Relaxed structures from a DFT study of the aqueous equilibrium [Co(H2PO4)(H2O)5]²⁺ ⇌ [Co(HPO4)(H2O)5]⁺ + H⁺; ligand, in any protonation state: phosphate

They can include metastable forms and fragments. Learned potentials proposed many of the starting structures.

A dissolved species (1 Co, 12 H, 9 O and 1 P atoms, charge +2, singlet), relaxed in B3LYP-D4 in a continuum of water:
23
pbc="F F F"
Co -0.304 0.269 -0.689
O 0.51 -0.882 0.553
P 0.849 -0.625 2.034
O -0.043 0.373 2.693
O 0.892 -2.044 2.733
O 2.345 -0.136 2.184
O 0.758 -0.62 -2.029
O -1.742 -0.987 -0.838
O 1.08 1.595 -0.583
O -1.287 1.243 0.624
O -1.135 1.292 -2.106
H 0.069 -2.563 2.68
H 3.021 -0.697 1.764
H 0.298 -0.748 -2.879
H 1.033 -1.506 -1.727
H -1.552 -1.774 -0.292
H -1.879 -1.313 -1.748
H 0.96 2.234 0.144
H 1.969 1.21 -0.464
H -2.231 1.003 0.612
H -0.929 0.995 1.545
H -2.046 1.576 -1.904
H -0.639 2.107 -2.307

A dissolved species (1 Co, 12 H, 9 O and 1 P atoms, charge +2, singlet), relaxed in B3LYP-D4 in a continuum of water:
23
pbc="F F F"
Co -0.538 -0.072 0.603
O 0.015 0.521 -1.095
P 1.477 0.639 -1.555
O 2.382 1.366 -0.625
O 1.497 1.327 -2.97
O 1.897 -0.895 -1.748
O 0.98 0.674 1.503
O -1.183 -0.665 2.329
O -2.085 -0.813 -0.26
O -1.459 1.591 0.875
O 0.359 -1.761 0.413
H 1.664 1.009 0.846
H -0.272 -2.477 0.211
H -2.092 -0.57 -1.205
H -1.927 -0.127 2.656
H -0.915 2.217 1.389
H 1.001 0.878 -3.68
H -2.931 -0.5 0.111
H -1.496 -1.588 2.337
H 2.845 -1.064 -1.894
H 0.998 -1.745 -0.339
H -1.644 2.036 0.026
H 1.424 0.018 2.07

A dissolved species (1 Co, 12 H, 9 O and 1 P atoms, charge +2, singlet), relaxed in B3LYP-D4 in a continuum of water:
23
pbc="F F F"
Co 0.023 -0.13 0.813
O 0.596 0.85 -0.689
P 0.625 0.317 -2.13
O 1.3 -0.994 -2.316
O 1.301 1.407 -3.044
O -0.932 0.263 -2.506
O 1.745 0.105 1.635
O -0.529 -1.077 2.407
O -1.717 -0.441 0.065
O -0.493 1.56 1.569
O 0.659 -1.801 0.124
H 2.182 0.924 1.333
H -0.029 -2.49 0.145
H -1.739 -0.216 -0.896
H -0.132 -0.717 3.222
H -0.718 2.204 0.872
H 0.87 2.281 -3.065
H -2.414 0.095 0.488
H -1.492 -1.103 2.562
H -1.155 -0.214 -3.326
H 0.964 -1.716 -0.83
H -1.265 1.517 2.165
H 2.35 -0.624 1.403

A dissolved species (1 Co, 12 H, 9 O and 1 P atoms, charge +2, singlet), relaxed in B3LYP-D4 in a continuum of water:
23
pbc="F F F"
Co -0.523 -0.154 0.576
O 0.105 0.705 -0.979
P 1.56 0.679 -1.475
O 2.586 0.997 -0.446
O 1.689 1.674 -2.687
O 1.701 -0.812 -2.041
O 1.108 0.107 1.551
O -1.337 -0.985 2.119
O -2.147 -0.515 -0.39
O -1.141 1.548 1.206
O 0.127 -1.882 0.024
H 0.979 0.739 2.281
H -0.612 -2.437 -0.287
H -2.226 0.048 -1.183
H -0.922 -1.839 2.345
H -0.876 2.243 0.574
H 1.122 1.498 -3.461
H -2.96 -0.381 0.132
H -1.283 -0.443 2.928
H 2.604 -1.093 -2.278
H 0.741 -1.81 -0.745
H -2.112 1.609 1.282
H 1.816 0.503 0.953

A dissolved species (1 Co, 12 H, 9 O and 1 P atoms, charge +2, singlet), relaxed in B3LYP-D4 in a continuum of water:
23
pbc="F F F"
Co -0.227 0.288 -0.767
O -0.788 0.43 1.022
P -0.254 -0.187 2.316
O -0.209 -1.755 1.98
O 1.28 0.287 2.338
O -0.985 0.13 3.555
O 1.633 0.399 -0.328
O 0.23 0.276 -2.645
O -0.33 2.206 -0.855
O -2.073 0.211 -1.312
O -0.247 -1.624 -0.714
H 0.104 -2.351 2.683
H 1.823 -0.016 3.088
H 2.152 -0.35 -0.675
H 1.773 0.399 0.653
H 1.147 0.016 -2.852
H -0.343 -0.319 -3.164
H 0.421 2.607 -1.331
H -0.328 2.592 0.041
H -2.601 -0.341 -0.705
H -2.487 1.095 -1.298
H 0.462 -2.035 -1.241
H -0.152 -1.959 0.212

A dissolved species (1 Co, 12 H, 9 O and 1 P atoms, charge +2, singlet), relaxed in B3LYP-D4 in a continuum of water:
23
pbc="F F F"
Co -0.187 0.065 0.699
O 1.658 -0.521 -2.616
P 0.165 -0.858 -2.189
O 0.128 -1.176 -0.682
O -0.824 0.183 -2.599
O -0.114 -2.192 -2.98
O -1.602 0.905 -0.261
O -1.476 -1.166 1.42
O -0.446 1.231 2.218
O 1.171 -0.86 1.7
O 1.101 1.263 -0.081
H -1.383 1.355 2.459
H 1.747 -1.371 1.101
H -1.653 1.865 -0.107
H 0.768 2.168 -0.228
H -2.387 -0.879 1.228
H 2.058 0.211 -2.113
H 1.929 1.352 0.426
H 0.524 -2.917 -2.85
H 1.756 -0.278 2.221
H -1.419 -1.267 2.389
H -0.079 2.127 2.099
H -1.435 0.76 -1.255

A dissolved species (1 Co, 12 H, 9 O and 1 P atoms, charge +2, singlet), relaxed in B3LYP-D4 in a continuum of water:
23
pbc="F F F"
Co -0.5 -0.423 0.279
O 2.884 0.728 -0.507
P 1.937 1.516 0.497
O 0.88 0.568 1.084
O 2.761 2.23 1.49
O 1.041 2.488 -0.423
O 0.207 -1.966 1.177
O -1.254 1.14 -0.515
O 0.573 -0.769 -1.286
O -1.924 -1.53 -0.42
O -1.543 -0.066 1.856
H -2.815 -1.222 -0.17
H -2.275 0.556 1.681
H 0.146 -2.796 0.669
H 0.771 -1.715 -1.423
H -1.689 0.976 -1.371
H 0.169 -0.452 -2.117
H -1.931 -1.609 -1.392
H 2.391 0.115 -1.089
H 1.148 -1.839 1.401
H -1.947 -0.867 2.238
H -0.545 1.818 -0.669
H 1.516 3.121 -0.989

A dissolved species (1 Co, 12 H, 9 O and 1 P atoms, charge +2, singlet), relaxed in B3LYP-D4 in a continuum of water:
23
pbc="F F F"
Co 0.368 0.153 0.594
O -0.775 1.213 -0.457
P -1.548 0.904 -1.748
O -2.605 -0.255 -1.494
O -0.404 0.253 -2.676
O -2.227 2.06 -2.363
O -0.748 0.584 2.094
O 1.362 1.761 0.952
O 1.53 -0.168 -0.886
O -0.65 -1.441 0.213
O 1.517 -0.845 1.788
H 1.591 1.874 1.893
H -0.132 -2.14 -0.23
H 1.585 -1.794 1.574
H -0.885 -0.145 2.727
H 1.015 -0.132 -1.734
H 2.434 -0.512 1.821
H -2.241 -0.987 -0.956
H -1.045 -1.854 1.004
H 2.204 1.779 0.46
H -1.632 0.871 1.797
H 1.976 -1.034 -0.857
H -0.69 -0.145 -3.516

A dissolved species (1 Co, 12 H, 9 O and 1 P atoms, charge +2, quintet), relaxed in B3LYP-D4 in a continuum of water:
23
pbc="F F F"
Co -0.521 -0.495 -0.074
O 1.691 3.634 -0.261
P 1.874 2.138 -0.421
O 0.507 1.402 -0.782
O 2.882 2.09 -1.552
O 2.346 1.408 0.852
O 1.064 -1.516 -0.944
O -1.566 -0.323 -1.875
O 0.694 -0.395 1.736
O -1.886 0.752 0.871
O -1.435 -2.248 0.579
H 0.016 1.776 -1.54
H 1.749 0.709 1.282
H 1.638 -0.997 -1.531
H 1.662 -1.994 -0.345
H -2.511 -0.548 -1.85
H -1.197 -0.819 -2.624
H 1.151 -1.225 1.963
H 0.207 -0.13 2.536
H -2.47 1.296 0.316
H -2.452 0.36 1.556
H -2.392 -2.203 0.744
H -1.051 -2.673 1.364

A dissolved species (1 Co, 12 H, 9 O and 1 P atoms, charge +2, quintet), relaxed in B3LYP-D4 in a continuum of water:
23
pbc="F F F"
Co -0.512 -0.445 -0.036
O 1.872 3.578 -0.233
P 2.001 2.073 -0.359
O 0.613 1.382 -0.736
O 3.029 1.963 -1.468
O 2.414 1.356 0.941
O 1.085 -1.492 -0.882
O -1.58 -0.165 -1.808
O 0.717 -0.439 1.766
O -1.804 0.835 0.968
O -1.503 -2.18 0.543
H 0.154 1.762 -1.511
H 1.799 0.664 1.354
H 0.924 -2.425 -1.101
H 1.478 -1.097 -1.678
H -2.53 -0.369 -1.786
H -1.229 -0.613 -2.595
H 0.246 -0.211 2.587
H 1.168 -1.285 1.939
H -2.363 1.427 0.437
H -2.384 0.448 1.644
H -1.136 -2.66 1.304
H -2.458 -2.107 0.709

A dissolved species (1 Co, 12 H, 9 O and 1 P atoms, charge +2, quintet), relaxed in B3LYP-D4 in a continuum of water:
23
pbc="F F F"
Co 0.346 1.098 0.046
O 0.253 -0.748 -0.748
P -0.454 -2.016 -0.388
O -1.985 -1.753 -0.643
O 0.004 -3.279 -1.178
O -0.21 -2.46 1.085
O 2.415 0.717 0.151
O 0.147 0.072 1.957
O -1.755 1.177 -0.219
O 0.555 1.887 -1.839
O 0.427 2.665 0.892
H 1.327 1.581 -2.346
H -2.186 0.309 -0.328
H 0.422 2.731 1.864
H 2.69 -0.019 -0.422
H 0.946 0.197 2.5
H -0.071 -1.668 1.672
H -0.21 -3.313 -2.129
H 2.975 1.471 -0.103
H -2.219 1.614 0.514
H -0.591 0.409 2.494
H -2.611 -2.461 -0.404
H -0.215 1.789 -2.426

A dissolved species (1 Co, 12 H, 9 O and 1 P atoms, charge +2, quintet), relaxed in B3LYP-D4 in a continuum of water:
23
pbc="F F F"
Co -0.427 0.904 0.604
O -0.526 -0.991 -0.062
P 0.306 -1.827 -0.982
O 0.1 -1.224 -2.422
O 1.816 -1.846 -0.606
O -0.038 -3.347 -0.988
O 1.729 0.631 0.481
O -0.461 -0.001 2.509
O -2.48 0.973 0.657
O -0.521 1.499 -1.428
O -0.193 2.564 1.213
H 0.066 2.246 -1.634
H -2.926 0.883 -0.203
H 0.693 2.938 1.368
H 2.158 1.308 -0.071
H -0.039 -0.877 2.522
H -0.907 -3.605 -1.351
H 2.086 -0.98 -0.196
H 2.151 0.7 1.356
H -2.908 0.337 1.256
H -0.013 0.517 3.2
H 0.628 -1.599 -3.152
H -0.293 0.799 -2.069

A dissolved species (1 Co, 12 H, 9 O and 1 P atoms, charge +2, quintet), relaxed in B3LYP-D4 in a continuum of water:
23
pbc="F F F"
Co 0.169 1.002 -0.538
O -2.293 -1.566 0.413
P -1.431 -0.876 1.538
O -1.012 0.461 1.03
O -0.241 -1.82 1.91
O -2.273 -0.696 2.836
O -0.899 -0.236 -1.826
O 1.298 -0.856 -0.149
O 1.445 1.8 0.876
O -0.692 2.503 -0.969
O 1.605 1.302 -2.032
H -2.523 -2.507 0.532
H 0.5 -1.738 1.255
H -2.62 -1.496 3.275
H -0.369 -0.774 -2.439
H -1.514 -0.852 -1.383
H 1.34 -1.463 -0.909
H 2.223 -0.687 0.104
H 2.397 1.744 0.686
H 1.324 1.452 1.776
H -0.818 2.744 -1.905
H 2.223 2.029 -1.842
H 2.161 0.532 -2.241

A dissolved species (1 Co, 10 H, 8 O and 1 P atoms, charge +2, quintet), relaxed in B3LYP-D4 in a continuum of water:
20
pbc="F F F"
Co 0.981 0.715 0.13
O -0.067 -0.874 -0.417
P -1.29 -1.613 0.012
O -0.901 -2.688 1.07
O -2.295 -0.564 0.608
O -1.985 -2.419 -1.13
O 1.773 2.293 -0.841
O 1.337 0.751 1.858
O -0.753 1.775 0.078
O 2.566 -0.385 -0.511
H -1.602 -3.281 1.403
H -3.176 -0.872 0.893
H -2.371 -1.906 -1.866
H 1.181 2.948 -1.25
H 2.534 2.183 -1.436
H 0.724 1.201 2.472
H -1.546 1.309 0.407
H -0.759 2.672 0.457
H 2.351 -1.243 -0.915
H 3.298 -0.001 -1.023

A dissolved species with 12 outer waters (1 Co, 36 H, 21 O and 1 P atoms, charge +2, singlet), relaxed in B3LYP-D4 in a continuum of water:
59
pbc="F F F"
Co 0.2 -0.185 0.95
O 0.926 0.355 -0.708
P 2.413 0.422 -1.071
O 3.264 1.211 -0.117
O 2.499 1.023 -2.515
O 2.869 -1.1 -1.115
O 1.756 0.313 1.984
O -0.585 -0.75 2.616
O -1.359 -0.717 -0.007
O -0.448 1.617 1.184
O 0.921 -1.969 0.739
H 2.475 0.672 1.407
H 0.241 -2.643 0.443
H -1.427 -0.345 -0.938
H -1.19 -0.051 2.976
H 0.335 2.238 1.174
H 1.739 0.74 -3.149
H -2.222 -0.535 0.463
H -1.173 -1.565 2.509
H 3.863 -1.279 -1.035
H 1.625 -1.95 0.053
H -0.988 1.918 0.393
H 2.139 -0.491 2.451
O -1.644 0.31 -2.425
H -1.775 1.218 -2.058
H -2.495 0.049 -2.853
O -2.259 -2.756 2.3
H -1.893 -3.214 1.512
H -2.963 -2.172 1.953
O -2.34 1.221 3.219
H -2.542 1.651 4.064
H -1.807 1.852 2.7
O 5.424 -1.562 -0.916
H 5.707 -1.646 0.009
H 5.684 -2.4 -1.332
O -0.878 -3.823 0.106
H -0.559 -4.74 0.142
H -1.294 -3.729 -0.767
O 0.678 3.764 -1.76
H 1.164 3.105 -2.281
H 1.085 3.711 -0.865
O -1.631 2.607 -0.99
H -2.343 3.256 -0.89
H -0.84 3.105 -1.337
O 1.648 3.267 0.792
H 2.381 2.662 0.531
H 2.019 3.894 1.432
O 2.707 -1.904 3.047
H 2.448 -2.076 3.966
H 2.135 -2.479 2.509
O -3.604 -0.409 1.384
H -4.412 -0.083 0.961
H -3.369 0.247 2.078
O -3.948 -0.526 -3.657
H -4.552 0.191 -3.908
H -4.485 -1.107 -3.094
O 0.553 0.316 -4.029
H 0.4 0.944 -4.751
H -0.276 0.331 -3.48

A dissolved species (1 Co, 11 H, 9 O and 1 P atoms, charge +1, singlet), relaxed in B3LYP-D4 in a continuum of water:
22
pbc="F F F"
Co 0.443 -0.279 -0.437
O -1.269 0.336 0.003
P -1.591 0.771 1.485
O -0.715 1.947 1.862
O -1.488 -0.444 2.386
O -3.094 1.318 1.428
O 1.3 1.16 0.492
O 0.274 0.738 -2.068
O -0.347 -1.776 -1.375
O 2.196 -0.948 -0.977
O 0.537 -1.393 1.118
H 1.369 -1.26 1.606
H 1.098 1.161 -2.374
H -0.426 -2.549 -0.785
H 2.203 -1.329 -1.874
H 0.595 1.623 1.082
H -1.257 -1.565 -1.654
H -3.772 0.625 1.348
H -0.375 1.455 -1.942
H -0.23 -1.149 1.756
H 1.645 1.838 -0.117
H 2.905 -0.281 -0.962

A dissolved species (1 Co, 9 H, 8 O and 1 P atoms, charge +1, singlet), relaxed in B3LYP-D4 in a continuum of water:
19
pbc="F F F"
Co 0.156 -0.277 -0.226
O -0.476 1.486 -0.533
P -1.828 1.22 0.222
O -1.638 -0.324 0.398
O -3.063 1.741 -0.397
O -1.64 1.749 1.733
O 0.784 0.193 1.542
O 1.928 -0.015 -0.995
O -0.448 -0.802 -1.982
O 0.551 -2.147 0.195
H 2.659 -0.392 -0.474
H 0.135 -1.452 -2.415
H 1.013 -2.241 1.048
H 0.158 0.79 2.006
H 1.636 0.667 1.525
H -1.842 2.69 1.872
H 2.139 0.929 -1.113
H -1.331 -1.211 -1.946
H 1.107 -2.604 -0.461

A dissolved species (1 Co, 11 H, 9 O and 1 P atoms, charge +1, singlet), relaxed in B3LYP-D4 in a continuum of water:
22
pbc="F F F"
Co -0.597 0.071 -0.407
O 1.057 0.761 0.211
P 1.802 0.07 1.376
O 2.226 -1.365 0.87
O 3.154 0.848 1.638
O 1.006 0.044 2.642
O -1.318 0.056 1.378
O 0.003 -1.689 -0.344
O -1.256 1.924 -0.611
O -2.321 -0.55 -1.055
O 0.082 0.182 -2.213
H 1.416 -1.712 0.342
H 3.783 0.869 0.894
H -0.562 0.018 2.041
H -1.884 -0.718 1.547
H -0.607 -2.219 0.194
H -0.526 2.552 -0.762
H -1.692 2.23 0.204
H -2.746 0.084 -1.66
H -2.244 -1.385 -1.55
H 0.284 -0.719 -2.529
H 0.938 0.649 -2.208

A dissolved species (1 Co, 11 H, 9 O and 1 P atoms, charge +1, singlet), relaxed in B3LYP-D4 in a continuum of water:
22
pbc="F F F"
Co 0.489 -0.216 -0.404
O -1.256 0.321 0.011
P -1.595 0.842 1.462
O -0.824 2.115 1.729
O -1.367 -0.286 2.449
O -3.143 1.241 1.394
O 1.277 1.292 0.484
O 0.293 0.741 -2.07
O -0.266 -1.791 -1.232
O 2.277 -0.742 -0.979
O 0.681 -1.218 1.22
H -0.113 -0.993 1.833
H 1.084 1.233 -2.354
H -1.221 -1.811 -1.032
H 2.913 -0.74 -0.241
H 0.544 1.782 1.007
H -0.202 -1.766 -2.205
H -3.751 0.481 1.385
H -0.43 1.392 -1.995
H 0.636 -2.174 1.04
H 1.655 1.935 -0.141
H 2.32 -1.637 -1.36

A dissolved species (1 Co, 11 H, 9 O and 1 P atoms, charge +1, singlet), relaxed in B3LYP-D4 in a continuum of water:
22
pbc="F F F"
Co -0.336 0.603 0.08
O 0.799 -0.51 -0.909
P 1.002 -2.01 -0.461
O 1.952 -2.643 -1.582
O -0.323 -2.736 -0.544
O 1.68 -2.027 0.895
O -1.494 1.884 0.985
O 1.061 1.938 0.044
O -1.743 -0.698 0.111
O -1.016 1.261 -1.605
O 0.332 -0.024 1.759
H 0.932 -0.844 1.593
H -0.928 2.227 -1.699
H 1.409 2.14 0.932
H -2.42 -0.481 -0.555
H -2.308 1.473 1.33
H 2.886 -2.38 -1.51
H -1.339 -1.602 -0.166
H 1.814 1.572 -0.457
H -0.388 -0.32 2.343
H -1.07 2.312 1.751
H -0.502 0.866 -2.334

A dissolved species (1 Co, 9 H, 8 O and 1 P atoms, charge +1, singlet), relaxed in B3LYP-D4 in a continuum of water:
19
pbc="F F F"
Co 0.197 -0.15 0.123
O -0.375 1.625 0.445
P -1.869 1.205 0.701
O -1.645 -0.339 0.528
O -2.505 1.676 1.95
O -2.768 1.733 -0.512
O 0.617 -0.349 1.996
O -0.24 0.062 -1.747
O 2.061 0.31 -0.27
O 0.553 -2.056 -0.098
H 2.704 -0.022 0.383
H 1.337 -0.983 2.167
H 1.179 -2.274 -0.812
H 0.044 -0.681 -2.311
H -0.256 -2.567 -0.282
H -2.455 1.46 -1.393
H 0.155 0.865 -2.133
H 0.892 0.494 2.402
H 2.375 -0.01 -1.135

A dissolved species (1 Co, 11 H, 9 O and 1 P atoms, charge +1, singlet), relaxed in B3LYP-D4 in a continuum of water:
22
pbc="F F F"
Co 0.359 0.525 0.333
O -0.588 0.547 -1.321
P -1.304 -0.543 -2.114
O -2.355 -1.134 -1.039
O -1.951 -0.122 -3.374
O -0.299 -1.743 -2.415
O -1.182 -0.316 1.254
O 1.264 0.545 2.054
O -0.425 2.249 0.696
O 1.767 1.336 -0.534
O 1.137 -1.21 -0.06
H 1.482 1.441 2.371
H 0.204 2.94 0.417
H -0.916 -0.989 1.903
H 2.451 1.538 0.123
H 1.103 -1.848 0.677
H -2.863 -1.914 -1.325
H -0.611 2.412 1.639
H 2.105 0.053 2.063
H -1.771 -0.769 0.606
H 2.079 -1.094 -0.29
H 0.313 -1.904 -1.666

A dissolved species (1 Co, 11 H, 9 O and 1 P atoms, charge +1, singlet), relaxed in B3LYP-D4 in a continuum of water:
22
pbc="F F F"
Co -0.572 0.156 0.223
O 1.005 -0.819 0.499
P 2.149 -0.793 -0.585
O 3.278 -1.768 -0.006
O 1.643 -1.426 -1.864
O 2.671 0.626 -0.709
O 0.404 1.725 -0.265
O -1.544 -1.388 0.859
O -0.46 0.744 2.07
O -0.728 -0.494 -1.569
O -2.229 1.144 -0.075
H 3.783 -1.398 0.739
H 1.372 1.452 -0.487
H 0.04 2.159 -1.056
H -0.899 -2.105 1.01
H -2.174 -1.733 0.199
H -1.305 0.67 2.551
H -0.194 1.68 2.134
H -0.901 0.223 -2.205
H 0.161 -0.93 -1.85
H -2.994 0.579 -0.29
H -2.507 1.696 0.677

A dissolved species (1 Co, 11 H, 9 O and 1 P atoms, charge +1, quintet), relaxed in B3LYP-D4 in a continuum of water:
22
pbc="F F F"
Co -0.855 0.709 -0.069
O 0.905 -0.121 -0.187
P 1.468 -1.53 -0.322
O 0.51 -2.577 -0.776
O 2.716 -1.335 -1.291
O 2.06 -2.003 1.081
O -2.434 1.504 0.24
O -0.845 1.189 -2.095
O -0.813 0.122 2.004
O -1.737 -1.138 -0.621
O 0.255 2.499 0.273
H -0.062 1.681 -2.397
H 1.155 2.309 0.588
H -2.892 1.425 1.095
H -1.023 -1.827 -0.712
H 0.05 -0.244 2.261
H -2.339 -1.466 0.066
H 3.205 -2.152 -1.495
H -0.142 3.075 0.949
H -0.972 0.86 2.617
H -0.923 0.422 -2.688
H 2.713 -1.401 1.479

A dissolved species (1 Co, 11 H, 9 O and 1 P atoms, charge +1, quintet), relaxed in B3LYP-D4 in a continuum of water:
22
pbc="F F F"
Co -0.932 0.461 0.227
O 0.901 -0.249 0.315
P 1.542 -1.425 -0.413
O 0.727 -2.668 -0.489
O 1.868 -0.809 -1.857
O 2.933 -1.776 0.263
O -2.552 1.222 0.145
O -0.716 0.496 -1.908
O -0.968 0.254 2.341
O -1.657 -1.499 0.067
O 0.001 2.374 0.339
H -0.879 1.381 -2.274
H 0.968 2.279 0.368
H -2.664 2.143 -0.152
H -0.904 -2.116 -0.138
H -0.087 0.037 2.692
H -2.036 -1.813 0.905
H 2.185 -1.446 -2.521
H -0.232 2.882 1.134
H -1.24 1.063 2.807
H 0.182 0.247 -2.206
H 3.559 -1.035 0.354

A dissolved species (1 Co, 11 H, 9 O and 1 P atoms, charge +1, quintet), relaxed in B3LYP-D4 in a continuum of water:
22
pbc="F F F"
Co 0.623 -0.489 -0.629
O -1.677 1.499 1.409
P -0.511 2.206 0.557
O -0.336 1.251 -0.617
O 0.694 2.489 1.385
O -1.095 3.585 0.035
O 1.888 -0.138 -1.852
O 1.298 -2.482 -0.436
O -0.736 -1.158 0.912
O -0.843 -1.126 -1.993
O 1.819 0.046 1.014
H -1.847 1.89 2.284
H -1.891 3.522 -0.523
H 2.719 -0.645 -1.827
H 0.983 -2.943 0.36
H 1.07 -3.061 -1.183
H -1.26 -0.408 1.264
H -1.386 -1.803 0.589
H -1.668 -0.616 -1.925
H -1.102 -2.06 -1.916
H 1.581 0.965 1.306
H 1.676 -0.526 1.786

A dissolved species (1 Co, 11 H, 9 O and 1 P atoms, charge +1, quintet), relaxed in B3LYP-D4 in a continuum of water:
22
pbc="F F F"
Co -0.936 0.401 0.209
O 0.903 -0.28 0.231
P 1.55 -1.467 -0.482
O 0.708 -2.686 -0.604
O 1.945 -0.991 -1.957
O 2.899 -1.831 0.269
O -2.559 1.161 0.191
O -0.817 0.453 -1.939
O -0.919 0.163 2.321
O -1.653 -1.558 0.042
O -0.015 2.322 0.317
H -1.024 1.333 -2.296
H 0.951 2.234 0.384
H -2.686 2.088 -0.076
H -0.897 -2.16 -0.202
H -0.024 -0.009 2.659
H -1.995 -1.889 0.889
H 2.526 -0.211 -2.003
H -0.281 2.842 1.095
H -1.233 0.947 2.803
H 0.056 0.225 -2.304
H 3.499 -1.086 0.454

A dissolved species (1 Co, 9 H, 8 O and 1 P atoms, charge +1, quintet), relaxed in B3LYP-D4 in a continuum of water:
19
pbc="F F F"
Co -1.089 -0.061 0.104
O 0.756 0.084 0.554
P 2.047 -0.695 0.25
O 2.598 -1.329 1.59
O 3.173 0.375 -0.09
O 1.904 -1.768 -0.772
O -2.306 -0.944 1.039
O -1.931 1.008 -1.373
O -0.667 -1.537 -1.281
O -1.244 1.692 1.285
H 2.703 -0.714 2.338
H 2.989 0.936 -0.864
H -2.113 -1.231 1.951
H -1.756 0.806 -2.308
H -1.954 1.977 -1.286
H 0.308 -1.759 -1.249
H -0.892 -1.37 -2.211
H -2.04 2.231 1.143
H -0.49 2.297 1.18

A dissolved species (1 Co, 11 H, 9 O and 1 P atoms, charge +1, quintet), relaxed in B3LYP-D4 in a continuum of water:
22
pbc="F F F"
Co -0.452 0.132 -0.326
O 0.788 -0.048 1.459
P 2.388 -0.356 1.575
O 2.779 -0.334 3.002
O 3.068 0.633 0.616
O 2.611 -1.646 0.772
O -1.323 1.901 0.439
O -1.904 -0.962 0.731
O -1.633 0.35 -2.06
O 0.51 -1.613 -1.075
O 1.077 1.254 -1.248
H 0.341 0.123 2.306
H -1.91 1.786 1.205
H -1.829 2.429 -0.2
H -1.712 -1.904 0.873
H -2.813 -0.925 0.39
H -1.381 -0.209 -2.813
H -2.591 0.229 -1.952
H 1.272 -1.857 -0.504
H -0.064 -2.396 -1.099
H 1.902 1.219 -0.715
H 0.876 2.195 -1.375

A dissolved species (1 Co, 11 H, 9 O and 1 P atoms, charge +1, quintet), relaxed in B3LYP-D4 in a continuum of water:
22
pbc="F F F"
Co 0.36 -0.313 -0.342
O -0.941 2.632 2.765
P -1.517 1.923 1.539
O -0.301 1.616 0.497
O -2.15 0.587 1.743
O -2.381 3.044 0.963
O 0.607 0.605 -2.213
O 2.359 0.171 0.094
O 0.89 -2.213 -1.094
O -1.692 -0.624 -0.756
O 0.117 -1.059 1.62
H 0.227 2.39 0.232
H 1.147 0.135 -2.87
H -0.21 0.856 -2.673
H 2.604 0.144 1.034
H 3.045 -0.333 -0.372
H 0.84 -2.318 -2.058
H 1.767 -2.545 -0.841
H -2.189 -0.386 0.057
H -1.94 -1.537 -0.971
H -0.755 -0.747 1.945
H 0.114 -2.026 1.702

A dissolved species (1 Co, 11 H, 9 O and 1 P atoms, charge +1, quintet), relaxed in B3LYP-D4 in a continuum of water:
22
pbc="F F F"
Co 0.224 0.436 0.293
O -1.122 -1.945 -1.995
P -1.785 -0.513 -2.177
O -1.289 0.399 -1.083
O -3.309 -0.66 -2.247
O -1.529 -0.029 -3.608
O -1.253 0.362 1.831
O 1.721 0.432 -1.198
O 1.791 0.528 1.726
O 0.164 2.549 0.359
O 0.327 -1.748 0.273
H 1.226 -2.119 0.252
H 1.672 -0.294 -1.841
H 0.901 2.984 0.817
H 2.288 -0.296 1.856
H -1.96 -0.288 1.69
H 1.541 0.825 2.616
H -0.119 -2.176 1.023
H -0.643 2.927 0.745
H -0.562 -2.02 -1.179
H 2.64 0.446 -0.885
H -0.925 0.201 2.73

A dissolved species (1 Co, 9 H, 8 O and 1 P atoms, charge +1, quintet), relaxed in B3LYP-D4 in a continuum of water:
19
pbc="F F F"
Co 0.645 0.243 -0.452
O -0.786 -0.96 0.369
P -1.412 0.11 1.268
O -0.653 1.379 0.971
O -2.977 0.195 1.058
O -1.303 -0.211 2.805
O -0.692 0.63 -2.031
O 1.687 1.673 -0.674
O 1.453 -1.174 -1.67
O 1.861 -0.504 1.133
H 2.812 -0.489 0.936
H -0.254 0.935 -2.844
H 0.89 -1.536 -2.376
H 1.627 2.436 -0.073
H 1.656 -1.422 1.376
H 1.885 -1.932 -1.241
H -1.823 -0.968 3.132
H -1.349 1.315 -1.819
H -3.268 0.279 0.132

A dissolved species with 12 outer waters (1 Co, 35 H, 21 O and 1 P atoms, charge +1, singlet), relaxed in B3LYP-D4 in a continuum of water:
58
pbc="F F F"
Co -0.496 0.668 0.398
O 1.081 1.069 1.412
P 1.721 0.081 2.407
O 2.103 -1.224 1.586
O 3.078 0.703 2.891
O 0.832 -0.251 3.569
O -1.446 0.269 2.038
O 0.058 -1.129 0.167
O -1.033 2.548 0.491
O -2.131 0.361 -0.554
O 0.423 1.159 -1.233
H 1.29 -1.375 0.949
H 3.665 1.026 2.133
H -0.782 0.134 2.76
H -1.974 -0.603 2.005
H -0.637 -1.75 0.431
H -0.27 3.131 0.758
H -1.75 2.694 1.166
H -2.113 0.701 -1.503
H -2.4 -0.598 -0.609
H 0.68 0.368 -1.766
H 1.258 1.688 -1.074
O -1.406 -2.803 -2.964
H -0.529 -2.363 -2.829
H -1.216 -3.708 -3.252
O -2.923 -1.021 -4.4
H -2.679 -1.034 -5.338
H -2.377 -1.727 -3.978
O 0.803 -1.341 -2.319
H 1.697 -1.699 -2.424
H 0.578 -1.428 -1.345
O 4.091 -0.967 -0.381
H 3.624 -0.872 -1.226
H 3.385 -1.149 0.276
O -2.652 -2.021 2.077
H -2.708 -2.312 1.142
H -1.875 -2.48 2.479
O 4.425 1.449 0.755
H 4.465 0.58 0.272
H 5.339 1.763 0.838
O -2.199 1.216 -3.036
H -1.3 1.46 -3.304
H -2.435 0.428 -3.593
O 2.586 2.691 -0.889
H 3.314 2.301 -0.347
H 3.001 3.025 -1.699
O -2.872 -2.216 -0.73
H -2.352 -2.542 -1.508
H -3.803 -2.315 -0.982
O -0.371 -2.797 3.424
H 0.258 -3.368 2.957
H 0.088 -1.928 3.496
O 1.205 3.839 1.251
H 1.712 3.732 0.419
H 1.365 2.977 1.685
O -2.906 2.637 2.419
H -3.824 2.631 2.104
H -2.665 1.695 2.526
